Relaxed structures: RbCuZnS2

In RbCuZnS2, every Zn atom was replaced by Mg, Ca or Co. Each began in the structure of RbCuZnS2, and the atoms and the lattice relaxed within its symmetry.

RbCuZnS2 (Cmme), relaxed in PBEsol (GPAW):
{"group": "Cmme", "cell": {"a": 5.844, "b": 13.224, "c": 5.788}, "sites": [["Cu", "4c", 0, 0, 0], ["Rb", "4g", 0, 0.25, 0.2407], ["S", "8m", 0, 0.1043, 0.7163], ["Zn", "4b", 0.25, 0, 0.5]]}

RbCuZnS2 (Cmme), relaxed in AM05 (VASP):
{"group": "Cmme", "cell": {"a": 5.937, "b": 13.415, "c": 5.817}, "sites": [["Cu", "4c", 0, 0, 0], ["Rb", "4g", 0, 0.25, 0.2426], ["S", "8m", 0, 0.1011, 0.7161], ["Zn", "4b", 0.25, 0, 0.5]]}

RbCuZnS2 (Cmme), relaxed in TM (VASP):
{"group": "Cmme", "cell": {"a": 5.747, "b": 13.431, "c": 5.672}, "sites": [["Cu", "4c", 0, 0, 0], ["Rb", "4g", 0, 0.25, 0.2352], ["S", "8m", 0, 0.1071, 0.7179], ["Zn", "4b", 0.25, 0, 0.5]]}

RbCuMgS2 (Cmme), relaxed in AM05 (VASP):
{"group": "Cmme", "cell": {"a": 6.274, "b": 13.951, "c": 5.574}, "sites": [["Cu", "4c", 0, 0, 0], ["Mg", "4b", 0.25, 0, 0.5], ["Rb", "4g", 0, 0.25, 0.2329], ["S", "8m", 0, 0.1051, 0.7215]]}

RbCuMgS2 (Cmme), relaxed in r2SCAN (VASP):
{"group": "Cmme", "cell": {"a": 6.213, "b": 13.849, "c": 5.646}, "sites": [["Cu", "4c", 0, 0, 0], ["Mg", "4b", 0.25, 0, 0.5], ["Rb", "4g", 0, 0.25, 0.2313], ["S", "8m", 0, 0.105, 0.7206]]}

RbCuMgS2 (Cmme), relaxed in TM (VASP):
{"group": "Cmme", "cell": {"a": 6.061, "b": 13.737, "c": 5.555}, "sites": [["Cu", "4c", 0, 0, 0], ["Mg", "4b", 0.25, 0, 0.5], ["Rb", "4g", 0, 0.25, 0.2298], ["S", "8m", 0, 0.1089, 0.7217]]}

RbCuMgS2 (Cmme), relaxed in HSE06 (VASP):
{"group": "Cmme", "cell": {"a": 6.257, "b": 13.902, "c": 5.702}, "sites": [["Cu", "4c", 0, 0, 0], ["Mg", "4b", 0.25, 0, 0.5], ["Rb", "4g", 0, 0.25, 0.2332], ["S", "8m", 0, 0.1039, 0.7183]]}

RbCuCaS2 (Cmme), unstable to distortion according to a learned potential, relaxed in AM05 (VASP):
{"group": "Cmme", "cell": {"a": 7.427, "b": 14.879, "c": 5.28}, "sites": [["Ca", "4b", 0.25, 0, 0.5], ["Cu", "4c", 0, 0, 0], ["Rb", "4g", 0, 0.25, 0.2288], ["S", "8m", 0, 0.1073, 0.7349]]}

RbCuCaS2 (Cmme), unstable to distortion according to a learned potential, relaxed in r2SCAN (VASP):
{"group": "Cmme", "cell": {"a": 7.352, "b": 14.824, "c": 5.33}, "sites": [["Ca", "4b", 0.25, 0, 0.5], ["Cu", "4c", 0, 0, 0], ["Rb", "4g", 0, 0.25, 0.2322], ["S", "8m", 0, 0.1086, 0.7378]]}

RbCuCaS2 (Cmme), unstable to distortion according to a learned potential, relaxed in TM (VASP):
{"group": "Cmme", "cell": {"a": 7.106, "b": 14.629, "c": 5.309}, "sites": [["Ca", "4b", 0.25, 0, 0.5], ["Cu", "4c", 0, 0, 0], ["Rb", "4g", 0, 0.25, 0.2364], ["S", "8m", 0, 0.1124, 0.7412]]}

RbCuCaS2 (Cmme), unstable to distortion according to a learned potential, relaxed in HSE06 (VASP):
{"group": "Cmme", "cell": {"a": 7.447, "b": 14.881, "c": 5.392}, "sites": [["Ca", "4b", 0.25, 0, 0.5], ["Cu", "4c", 0, 0, 0], ["Rb", "4g", 0, 0.25, 0.226], ["S", "8m", 0, 0.107, 0.7331]]}
